Relaxed structures from a DFT study of these cases:
- an O vacancy with added H near the interface of amorphous HfO2 on amorphous InGa3Zn2O8
- an O vacancy near the interface of amorphous HfO2 on amorphous InGa3Zn2O8

They can include metastable forms and reference structures, such as a clean host or a free molecule. Learned potentials proposed many of the starting structures, and made any amorphous part.

A periodic cell (Ga30HHf40In10O159Zn20, charge +3), relaxed in r2SCAN:
260
Lattice="11 0 0 0 11 0 0 0 25.96" pbc="T T T"
O 0.715 1.282 0.31
Ga 0.934 4.743 0.3
Ga 1.891 9.319 0.563
O 4.351 10.993 0.658
O 4.585 5.704 0.751
O 0.638 7.997 0.813
O 3.551 8.455 0.906
Zn 4.837 1.888 1.009
In 9.69 2.494 1.03
O 10.36 5.782 0.972
O 7.761 9.931 1.336
Zn 7.341 0.831 1.739
O 1.924 5.516 1.726
O 7.251 5.881 1.716
Zn 7.149 7.974 1.793
In 9.859 9.83 1.806
O 1.107 10.367 1.918
Ga 1.448 1.339 2.052
Zn 5.761 4.609 2.089
Ga 4.571 9.803 2.106
O 3.211 2.057 2.16
O 6.269 2.672 2.169
O 0.642 3.118 2.24
Ga 0.588 6.79 2.295
O 9.115 7.777 2.342
O 9.398 0.9 2.397
In 3.537 6.81 2.458
O 8.963 3.762 2.586
Ga 8.946 5.658 2.576
Zn 2.75 3.86 2.724
O 5.305 8.114 2.867
O 5.83 0.098 2.975
O 1.781 7.901 3.167
O 4.307 4.973 3.426
O 3.413 10.214 3.492
O 10.643 5.847 3.583
Zn 4.106 1.06 3.705
Zn 7.573 2.947 3.651
Ga 1.568 9.725 3.708
Ga 0.2 4.102 3.774
O 1.204 0.879 3.984
O 10.329 9.721 3.963
O 8.211 6.116 4.343
In 10.102 0.879 4.417
In 9.076 8.04 4.482
Ga 6.781 10.747 4.5
O 1.921 4.276 4.562
Ga 5.489 7.958 4.726
O 7.124 8.987 4.743
O 8.026 1.133 4.837
O 3.54 7.011 4.895
O 10.319 3.049 4.99
O 3.739 2.16 5.187
Ga 3.449 5.16 5.15
O 6.752 3.612 5.256
O 1.64 9.433 5.567
Ga 7.263 5.313 5.658
O 5.93 6.557 5.803
O 5.861 0.469 5.936
In 1.879 1.61 5.87
Ga 2.812 8.18 6.088
Zn 5.047 3.096 6.179
O 4.602 8.887 6.354
O 10.829 0.482 6.452
O 9.721 8.098 6.453
Ga 7.399 1.513 6.626
Zn 0.025 9.485 6.616
Ga 10.376 3.667 6.719
O 3.984 4.663 6.861
Ga 4.699 10.625 7.044
O 2.998 0.301 7.287
O 0.975 2.88 7.268
O 10.516 5.397 7.285
O 8.963 2.607 7.398
O 7.906 5.448 7.423
Zn 5.717 7.476 7.445
O 8.196 0.053 7.631
O 6.24 2.552 7.659
Ga 9.094 6.879 7.654
O 2.071 7.573 7.666
Ga 9.83 0.939 7.93
Zn 1.101 5.928 8.031
O 7.395 8.011 8.305
O 0.446 9.909 8.61
O 5.622 10.718 8.669
In 7.637 3.775 8.829
Ga 4.179 4.82 8.766
Ga 7.313 9.823 8.769
Ga 2.183 10.58 8.76
Zn 1.765 2.801 8.929
O 4.555 6.878 8.894
Zn 5.34 1.747 9.175
O 3.721 3.028 9.194
O 10.081 7.285 9.275
Ga 2.875 7.603 9.383
O 2.399 5.631 9.507
O 3.398 9.427 9.534
O 5.913 4.787 9.608
O 10.041 1.304 9.677
O 1.96 0.947 9.939
Ga 10.948 8.801 9.972
O 7.302 2.109 10.18
O 9.054 4.409 10.227
In 6.237 6.771 10.221
O 8.576 10.058 10.271
O 6.173 8.981 10.538
Ga 9.511 6.122 10.644
O 1.159 3.377 10.682
O 1.451 7.921 10.655
Ga 4.709 10.161 10.699
Zn 0.401 0.597 10.938
Ga 8.575 0.912 10.86
O 4.758 1.051 10.96
O 8.097 7.124 11.216
In 3.049 2.252 11.297
Ga 1.827 5.11 11.295
Ga 7.773 8.943 11.518
O 10.96 5.588 11.624
In 10.267 3.404 11.713
O 0.006 9.695 11.749
Zn 6.235 2.21 11.829
O 3.436 4.254 11.756
O 5.262 6.655 12.081
O 10.014 1.322 12.196
O 7.338 0.655 12.356
O 4.276 9.664 12.426
Ga 1.019 8.108 12.53
Ga 4.834 5 12.631
O 1.994 6.419 12.819
O 2.191 1.136 12.911
O 5.801 3.514 13.103
Zn 5.495 8.309 13.083
O 0.941 3.722 13.286
O 7.344 9.021 13.27
O 9.325 4.332 13.448
O 10.423 7.515 13.449
Zn 10.435 10.732 13.357
Zn 2.998 10.455 13.566
Hf 10.994 5.545 13.83
O 1.926 8.679 14.088
Hf 7.14 0.353 14.29
Zn 8.886 8.273 14.347
Hf 1.359 2.193 14.44
O 4.255 5.251 14.444
Hf 2.984 6.831 14.65
O 8.986 10.421 14.673
O 4.773 8.037 14.934
O 0.567 0.118 15.028
O 5.395 1.567 14.98
H 4.345 8.912 15.077
O 10.508 2.446 15.207
Hf 5.253 3.619 15.213
O 1.552 5.595 15.215
O 8.093 1.794 15.311
Hf 8.833 3.848 15.398
O 6.949 4.637 15.532
O 6.094 10.166 15.49
O 3.18 10.446 15.505
O 2.734 2.769 15.729
O 10.082 5.458 15.66
Hf 9.786 0.789 16.044
O 8.104 7.813 16.021
Hf 1.39 9.438 16.248
Hf 4.681 0.363 16.509
O 2.619 7.625 16.543
O 10.993 7.843 16.648
Hf 6.337 8.534 16.679
Hf 0.707 5.928 17.028
O 5.217 3.731 17.207
O 0.383 3.751 17.18
O 10.391 10.201 17.344
O 8.557 4.065 17.463
O 5.513 6.909 17.515
Hf 2.162 3.04 17.695
O 6.189 0.98 17.753
Hf 6.894 5.304 17.759
Hf 9.277 8.267 17.751
O 4.884 9.576 17.767
O 9.537 1.612 17.861
O 2.255 9.883 17.924
O 3.666 1.555 17.965
O 2.394 5.04 17.994
O 7.584 9.457 18.029
Hf 3.612 7.954 18.425
O 1.165 1.428 18.511
O 8.275 6.64 18.554
Hf 10.1 3.451 18.758
O 10.796 5.62 18.849
Hf 5.439 2.603 18.924
O 1.695 7.483 19.092
Hf 10.341 0.257 19.177
Hf 2.827 0.244 19.44
O 6.28 4.513 19.445
Hf 6.708 10.882 19.419
O 10.174 8.297 19.552
O 3.907 6.375 19.722
O 7.134 1.939 19.907
O 1.048 3.673 19.992
Hf 1.842 5.586 19.957
O 4.822 0.81 20.083
O 3.483 9.3 20.09
O 8.957 4.349 20.15
O 0.935 10.584 20.239
O 8.629 10.678 20.156
O 10.085 1.945 20.366
O 4.248 3.336 20.417
Hf 9.492 6.323 20.407
Hf 0.962 8.618 20.661
O 6.326 9.676 21.043
O 2.48 1.479 21.104
Hf 4.771 5.223 21.223
Hf 7.707 3.237 21.345
O 0.424 6.602 21.294
O 8.155 7.566 21.299
Hf 0.697 2.244 21.491
O 2.706 5.462 21.77
Hf 4.494 8.941 21.899
Hf 8.296 9.506 21.87
O 6.665 4.824 21.997
O 5.386 7.082 22.041
O 10.415 9.323 22.003
Hf 4.298 1.915 22.051
O 2.384 8.284 22.143
O 9.145 5.513 22.365
O 6.294 2.086 22.513
O 4.28 10.869 22.526
O 4.304 3.904 22.918
Hf 7.324 6.582 22.941
O 8.752 2.762 22.991
O 0.538 3.468 23.039
Hf 1.714 6.629 23.143
O 0.541 0.885 23.178
O 7.395 8.588 23.53
O 8.828 10.679 23.513
Hf 10.828 10.093 23.808
Hf 9.71 4.356 23.917
O 3.252 1.65 24.009
O 0.441 8.112 23.997
O 4.377 8.85 24.026
Hf 7.158 2.127 24.422
O 3.222 6.298 24.407
O 0.399 5.706 24.547
O 5.912 5.888 24.498
O 6.145 0.228 24.645
Hf 1.341 2.159 24.627
Hf 3.996 10.789 24.566
O 8.648 6.347 24.664
Hf 4.221 4.426 24.812
O 1.973 10.208 24.925
O 8.159 3.789 25.203
Hf 7.604 9.926 25.165
O 5.501 2.943 25.402
Hf 10.287 7.282 25.421
Hf 4.754 7.399 25.382
O 10.766 3.431 25.491
O 2.407 3.777 25.491
O 9.714 9.35 25.54
Zn 7.316 5.396 25.839
O 8.243 1.165 25.878
O 6.405 8.339 25.947

A periodic cell (Ga30HHf40In10O159Zn20, charge +3), relaxed in r2SCAN:
260
Lattice="11 0 0 0 11 0 0 0 25.96" pbc="T T T"
O 0.675 1.305 0.327
Ga 1.889 9.322 0.562
Ga 0.97 4.464 0.664
O 4.381 10.981 0.663
O 4.586 5.691 0.773
In 9.569 2.492 0.941
O 10.529 5.754 0.929
O 0.521 8.111 0.89
O 3.533 8.438 0.908
Zn 4.868 1.872 1.014
O 7.818 9.861 1.334
O 7.264 5.867 1.71
Zn 7.375 0.743 1.758
Zn 7.159 7.944 1.775
In 9.916 9.764 1.763
O 1.995 5.519 1.867
O 1.174 10.404 1.927
Ga 1.464 1.353 2.032
Zn 5.77 4.611 2.08
Ga 4.585 9.788 2.102
O 3.232 2.052 2.17
O 6.255 2.683 2.186
O 0.704 3.213 2.207
O 9.417 0.891 2.345
Ga 0.617 6.807 2.295
O 9.109 7.704 2.37
In 3.569 6.813 2.49
O 8.964 3.764 2.552
Ga 8.928 5.655 2.636
Zn 2.912 3.807 2.901
O 5.326 8.113 2.875
O 5.87 0.078 2.971
O 1.8 7.921 3.172
O 4.394 5 3.509
O 3.452 10.206 3.514
Zn 7.577 2.947 3.633
O 10.652 5.858 3.575
Zn 4.142 1.039 3.716
Ga 1.595 9.732 3.697
Ga 0.283 4.153 3.803
O 10.347 9.72 3.923
O 1.205 0.946 3.957
In 10.112 0.886 4.368
O 8.22 6.096 4.391
In 9.089 8.042 4.484
Ga 6.804 10.748 4.517
O 1.971 4.324 4.627
Ga 5.502 7.967 4.743
O 8.046 1.143 4.804
O 7.138 8.988 4.773
O 3.554 7.068 4.905
O 10.363 3.076 4.962
O 3.729 2.192 5.149
Ga 3.503 5.233 5.21
O 6.799 3.565 5.299
O 1.656 9.489 5.564
Ga 7.253 5.296 5.692
O 5.917 6.547 5.816
O 5.859 0.52 5.91
In 1.876 1.617 5.867
Ga 2.83 8.241 6.1
Zn 5.025 3.09 6.194
O 10.829 0.506 6.419
O 9.755 8.111 6.44
O 4.629 8.914 6.37
Ga 7.403 1.613 6.576
Zn 0.032 9.516 6.61
Ga 10.392 3.7 6.696
O 4.012 4.676 6.893
Ga 4.726 10.658 7.043
O 3.019 0.333 7.28
O 0.968 2.882 7.268
O 10.517 5.426 7.27
O 8.965 2.658 7.369
O 7.896 5.482 7.45
Zn 5.747 7.484 7.467
O 8.189 0.113 7.586
O 6.233 2.584 7.671
Ga 9.078 6.928 7.656
O 2.085 7.598 7.659
Ga 9.823 0.984 7.891
Zn 1.087 5.969 8.039
O 7.437 8.069 8.249
O 0.462 9.931 8.597
Ga 7.34 9.869 8.729
Ga 2.197 10.607 8.75
O 5.643 10.747 8.664
In 7.637 3.806 8.841
Ga 4.182 4.832 8.797
Zn 1.762 2.833 8.927
O 4.569 6.894 8.907
Zn 5.351 1.762 9.184
O 3.719 3.037 9.196
O 10.092 7.305 9.271
Ga 2.888 7.625 9.378
O 2.401 5.652 9.501
O 3.41 9.45 9.512
O 10.031 1.328 9.644
O 5.91 4.8 9.644
O 1.959 0.966 9.934
Ga 10.965 8.82 9.96
O 7.301 2.139 10.177
O 9.063 4.436 10.23
In 6.204 6.774 10.29
O 8.564 10.084 10.254
O 6.166 8.978 10.512
Ga 9.514 6.15 10.649
O 1.464 7.943 10.644
O 1.161 3.401 10.682
Ga 4.719 10.164 10.692
Ga 8.574 0.935 10.84
Zn 0.383 0.615 10.9
O 4.757 1.058 10.962
O 8.095 7.153 11.209
In 3.049 2.267 11.289
Ga 1.836 5.137 11.3
Ga 7.746 8.974 11.505
O 10.97 5.621 11.625
In 10.272 3.43 11.713
O 3.447 4.269 11.732
O 0.014 9.71 11.733
Zn 6.234 2.229 11.828
O 5.249 6.675 12.141
O 10.02 1.337 12.175
O 7.335 0.665 12.325
O 4.261 9.654 12.405
Ga 1.012 8.102 12.521
Ga 4.816 5.009 12.658
O 2.015 6.448 12.816
O 2.181 1.152 12.913
O 5.809 3.53 13.105
Zn 5.454 8.336 13.199
O 0.956 3.75 13.28
O 7.329 9.058 13.262
Zn 10.461 10.747 13.341
O 9.332 4.35 13.439
O 10.411 7.528 13.448
Zn 2.911 10.434 13.455
Hf 0.013 5.567 13.836
O 1.883 8.713 14.087
Hf 7.159 0.346 14.259
Zn 8.859 8.27 14.335
Hf 1.353 2.222 14.439
O 4.19 5.189 14.453
O 9.014 10.428 14.643
Hf 3.046 6.89 14.663
O 5.396 1.578 14.967
O 4.787 7.955 14.982
O 0.606 0.125 15.054
O 10.498 2.452 15.18
Hf 5.253 3.624 15.207
O 1.556 5.638 15.211
O 8.093 1.796 15.293
H 3.802 9.475 15.332
Hf 8.821 3.861 15.38
O 3.283 10.313 15.437
O 6.939 4.657 15.529
O 6.114 10.203 15.476
O 2.729 2.72 15.749
O 10.081 5.453 15.657
Hf 9.785 0.797 16.027
O 8.044 7.794 15.995
Hf 1.26 9.38 16.28
Hf 4.767 0.413 16.539
Hf 6.201 8.456 16.534
O 2.56 7.626 16.555
O 10.924 7.827 16.661
Hf 0.702 5.924 17.018
O 0.382 3.735 17.166
O 5.237 3.693 17.212
O 10.359 10.185 17.319
O 8.546 4.052 17.448
O 5.473 6.874 17.548
Hf 2.147 3.025 17.714
O 4.829 9.556 17.674
O 6.221 0.975 17.754
O 9.525 1.597 17.846
Hf 6.864 5.279 17.759
Hf 9.155 8.253 17.753
O 2.197 9.903 17.885
O 3.667 1.536 17.966
O 2.385 5.027 17.995
O 7.497 9.424 18.006
Hf 3.598 7.932 18.422
O 1.15 1.408 18.51
O 8.244 6.606 18.563
Hf 10.087 3.436 18.742
O 10.783 5.591 18.848
Hf 5.439 2.592 18.955
O 1.672 7.474 19.082
Hf 10.335 0.24 19.157
Hf 2.823 0.214 19.425
Hf 6.716 10.843 19.425
O 6.264 4.494 19.458
O 10.123 8.277 19.536
O 3.876 6.361 19.733
O 7.134 1.924 19.921
O 1.05 3.641 19.979
Hf 1.813 5.57 19.952
O 3.527 9.296 20.039
O 4.824 0.787 20.069
O 8.937 4.319 20.127
O 8.631 10.641 20.15
O 0.913 10.557 20.24
O 10.078 1.919 20.35
O 4.229 3.317 20.427
Hf 9.461 6.292 20.398
Hf 0.895 8.585 20.647
O 6.319 9.656 21.047
O 2.476 1.44 21.087
Hf 4.73 5.209 21.236
O 0.387 6.579 21.286
O 8.136 7.533 21.309
Hf 7.692 3.244 21.356
Hf 0.69 2.195 21.473
O 2.675 5.431 21.765
Hf 4.465 8.921 21.889
Hf 8.277 9.476 21.878
O 6.608 4.798 22.016
O 10.396 9.239 22.04
Hf 4.277 1.9 22.056
O 5.358 7.066 22.055
O 2.374 8.269 22.069
O 9.061 5.437 22.342
O 6.264 2.073 22.508
O 4.258 10.849 22.521
O 4.261 3.887 22.936
Hf 7.299 6.549 22.947
O 8.718 2.729 22.997
O 0.522 3.4 23.031
Hf 1.715 6.622 23.134
O 0.536 0.846 23.176
O 7.368 8.561 23.53
O 8.811 10.663 23.493
Hf 10.825 10.061 23.814
Hf 9.729 4.332 23.903
O 3.246 1.647 24.008
O 4.33 8.827 24.025
O 0.598 8.158 24.091
O 0.274 5.723 24.285
Hf 7.134 2.09 24.402
O 3.206 6.257 24.419
O 5.905 5.861 24.518
O 6.138 0.199 24.615
Hf 1.329 2.138 24.621
Hf 4.001 10.777 24.564
O 8.646 6.336 24.677
Hf 4.188 4.397 24.833
O 1.983 10.272 24.963
Hf 7.605 9.888 25.155
O 8.195 3.726 25.256
O 5.504 2.927 25.397
Hf 10.354 7.196 25.376
Hf 4.734 7.375 25.381
O 10.784 3.445 25.497
O 9.687 9.289 25.475
O 2.396 3.734 25.569
Zn 7.328 5.353 25.834
O 8.196 1.1 25.87
O 6.361 8.349 25.955

A periodic cell (Ga30HHf40In10O159Zn20, charge +1), relaxed in r2SCAN:
260
Lattice="11 0 0 0 11 0 0 0 25.96" pbc="T T T"
O 6.315 8.381 0.004
Ga 0.878 4.813 0.241
O 0.614 1.296 0.347
Ga 1.831 9.311 0.537
O 4.516 5.716 0.738
O 4.284 10.982 0.651
O 0.639 7.938 0.756
O 3.48 8.446 0.905
Zn 4.763 1.882 0.983
O 10.272 5.785 0.964
In 9.681 2.459 1.051
O 7.688 9.95 1.346
Zn 7.262 0.847 1.712
O 1.841 5.5 1.714
O 7.186 5.869 1.684
Zn 7.114 7.957 1.777
In 9.794 9.851 1.796
O 1.033 10.339 1.886
Ga 1.386 1.307 2.084
O 6.214 2.618 2.131
Zn 5.722 4.576 2.091
Ga 4.521 9.765 2.073
O 3.15 2.027 2.152
O 0.58 3.059 2.326
Ga 0.498 6.771 2.279
O 9.117 7.798 2.252
O 9.336 0.88 2.422
O 8.871 3.712 2.55
Ga 8.903 5.588 2.49
In 3.459 6.785 2.455
Zn 2.654 3.837 2.69
O 5.254 8.08 2.828
O 5.755 0.064 2.972
O 1.68 7.868 3.164
O 4.248 4.922 3.372
O 3.343 10.147 3.439
Zn 7.546 2.825 3.624
O 10.571 5.798 3.568
Zn 4.014 0.991 3.675
Ga 1.493 9.688 3.688
Ga 0.178 4.075 3.855
O 10.325 9.675 3.939
O 1.183 0.785 3.994
O 8.121 6.138 4.178
In 10.088 0.832 4.43
In 9.102 7.978 4.42
Ga 6.753 10.662 4.44
O 1.905 4.267 4.543
O 7.136 8.905 4.646
Ga 5.484 7.915 4.67
O 8.003 1.024 4.846
O 3.473 6.958 4.823
O 10.253 2.966 4.987
O 6.575 3.599 5.059
Ga 3.438 5.118 5.123
O 3.669 1.933 5.254
Ga 7.188 5.251 5.425
O 1.682 9.434 5.56
O 5.858 6.463 5.69
O 5.913 0.244 5.974
In 1.879 1.244 5.996
Zn 5.006 2.967 6.081
Ga 2.806 8.118 6.056
O 4.614 8.751 6.304
O 10.833 0.306 6.426
O 9.767 7.958 6.384
Zn 0.084 9.313 6.643
Ga 7.474 1.174 6.696
Ga 10.38 3.455 6.757
O 4.018 4.581 6.791
O 10.617 5.236 7.043
O 7.992 5.261 7.091
Ga 4.768 10.423 7.107
O 0.944 2.609 7.322
O 3.081 0.089 7.428
O 8.981 2.324 7.401
Zn 5.701 7.295 7.379
O 6.249 2.347 7.491
Ga 9.197 6.628 7.51
O 2.084 7.521 7.638
O 8.318 10.771 7.693
Ga 9.941 0.683 8.002
Zn 0.995 5.928 8.08
O 7.452 7.676 8.188
In 7.495 3.769 8.471
O 0.514 9.8 8.588
Ga 4.084 4.719 8.705
O 5.782 10.415 8.658
Ga 7.535 9.459 8.805
O 4.555 6.822 8.867
Ga 2.245 10.426 8.932
Zn 5.371 1.688 9.04
Zn 1.617 2.634 9.039
O 3.688 2.898 9.053
O 10.317 6.909 9.087
O 5.876 4.712 9.376
Ga 2.877 7.504 9.37
O 2.383 5.536 9.462
O 9.26 4.153 9.568
O 10.199 1.148 9.721
O 3.493 9.288 9.698
Ga 10.831 8.669 9.902
O 9.063 9.287 10.049
O 1.981 0.801 10.069
O 7.303 2.256 10.079
In 6.311 6.632 10.111
Ga 9.726 5.692 10.441
Ga 9.08 2.441 10.492
O 6.573 8.842 10.467
Ga 5.037 10.029 10.537
O 1.41 7.843 10.573
O 4.957 0.944 10.735
O 1.34 3.232 10.835
O 8.248 6.604 11.011
Zn 0.417 0.444 11.143
In 3.275 2.198 11.149
Ga 1.935 4.988 11.322
Ga 8.195 8.438 11.442
O 3.67 4.258 11.553
O 0.021 5.353 11.675
Zn 6.33 2.176 11.76
O 0.064 9.589 11.81
O 5.455 6.603 12.011
In 10.54 3.013 12.358
O 4.966 9.728 12.398
Ga 1.184 8.098 12.462
Ga 4.996 4.947 12.574
H 6.172 10.835 12.559
O 6.912 0.522 12.679
O 2.114 6.359 12.777
O 3.186 1.186 12.944
O 0.304 1.111 13.032
O 5.951 3.472 13.134
Zn 5.892 8.154 13.169
O 7.837 8.508 13.182
O 1.265 3.686 13.503
O 10.688 7.487 13.477
Zn 3.548 10.32 13.511
Zn 10.35 10.358 13.476
O 9.655 4.237 13.829
Hf 0.229 5.544 13.873
O 2.313 8.701 13.897
Hf 1.917 1.954 14.246
O 4.311 5.269 14.305
Zn 9.1 7.807 14.525
Hf 7.218 0.773 14.619
Hf 3.228 6.934 14.622
O 8.863 10.67 14.77
O 5.035 7.894 14.89
O 0.274 10.375 15.166
O 5.55 1.796 15.262
Hf 5.207 3.758 15.309
O 1.655 5.794 15.31
O 3.016 10.909 15.329
O 8.58 2.146 15.38
O 6.087 10.373 15.455
O 3.136 2.985 15.57
O 10.04 5.924 15.639
Hf 8.879 4.183 15.726
O 6.992 4.856 15.664
O 0.766 1.792 15.916
Hf 10.028 0.77 16.127
O 8.061 7.914 16.097
Hf 1.602 9.392 16.171
Hf 4.577 0.436 16.538
O 2.813 7.7 16.548
Hf 6.2 8.594 16.488
O 0.028 8.054 16.814
O 10.986 3.978 16.972
Hf 0.622 6.103 17.05
Hf 1.871 2.967 17.254
O 5.256 3.942 17.299
O 5.47 7.066 17.63
O 4.75 9.657 17.627
O 9.957 10.344 17.582
O 8.434 4.222 17.708
O 6.056 1.084 17.792
Hf 9.132 8.429 17.825
O 3.511 1.718 17.911
O 9.591 1.785 17.9
Hf 6.785 5.447 17.918
O 2.143 10.184 17.85
O 2.156 4.843 18.008
O 7.363 9.493 18.077
Hf 3.652 7.98 18.466
O 1.063 1.773 18.734
O 8.2 6.758 18.68
Hf 5.288 2.71 18.943
Hf 10.077 3.593 18.863
O 10.738 5.711 18.88
O 1.683 7.503 19.022
Hf 10.157 0.42 19.291
Hf 2.668 0.447 19.429
Hf 6.566 10.927 19.409
O 6.159 4.602 19.599
O 10.125 8.346 19.601
O 3.849 6.346 19.687
O 6.983 2.009 19.91
Hf 1.784 5.597 19.942
O 4.657 0.877 20.062
O 3.372 9.367 20.055
O 8.864 4.459 20.231
O 0.823 10.678 20.201
O 8.468 10.758 20.195
O 0.733 3.899 20.32
Hf 9.453 6.419 20.448
O 9.866 2.062 20.502
O 4.141 3.382 20.482
Hf 0.93 8.692 20.583
O 6.208 9.729 21.053
O 2.354 1.561 21.203
Hf 7.638 3.264 21.332
Hf 4.731 5.259 21.26
O 0.406 6.715 21.288
O 8.076 7.633 21.335
Hf 0.561 2.321 21.555
O 2.656 5.546 21.773
Hf 4.392 8.998 21.889
Hf 8.191 9.564 21.884
O 5.313 7.141 22.024
O 10.329 9.424 21.978
Hf 4.201 1.974 22.077
O 6.628 4.857 22.085
O 2.305 8.378 22.144
O 9.138 5.631 22.435
O 6.215 2.116 22.531
O 4.197 10.917 22.533
O 4.229 3.949 22.946
O 8.684 2.812 23.002
Hf 7.27 6.629 22.961
O 0.473 3.494 23.145
Hf 1.636 6.705 23.116
O 0.44 0.93 23.238
O 8.734 10.726 23.53
O 7.306 8.643 23.553
Hf 10.732 10.131 23.795
Hf 9.638 4.391 23.939
O 0.321 8.152 23.97
O 4.304 8.882 24.019
O 3.181 1.683 24.053
Hf 7.098 2.165 24.419
O 3.128 6.339 24.415
O 5.823 5.937 24.488
O 0.332 5.759 24.551
Hf 3.922 10.818 24.565
O 6.069 0.266 24.663
Hf 1.268 2.178 24.667
O 8.546 6.402 24.71
Hf 4.143 4.466 24.838
O 1.907 10.232 24.922
O 8.081 3.821 25.2
Hf 7.523 9.965 25.18
O 5.432 2.981 25.407
Hf 10.2 7.329 25.426
Hf 4.674 7.431 25.371
O 10.7 3.471 25.53
O 2.344 3.798 25.514
O 9.647 9.388 25.551
Zn 7.204 5.406 25.814
O 8.191 1.183 25.872
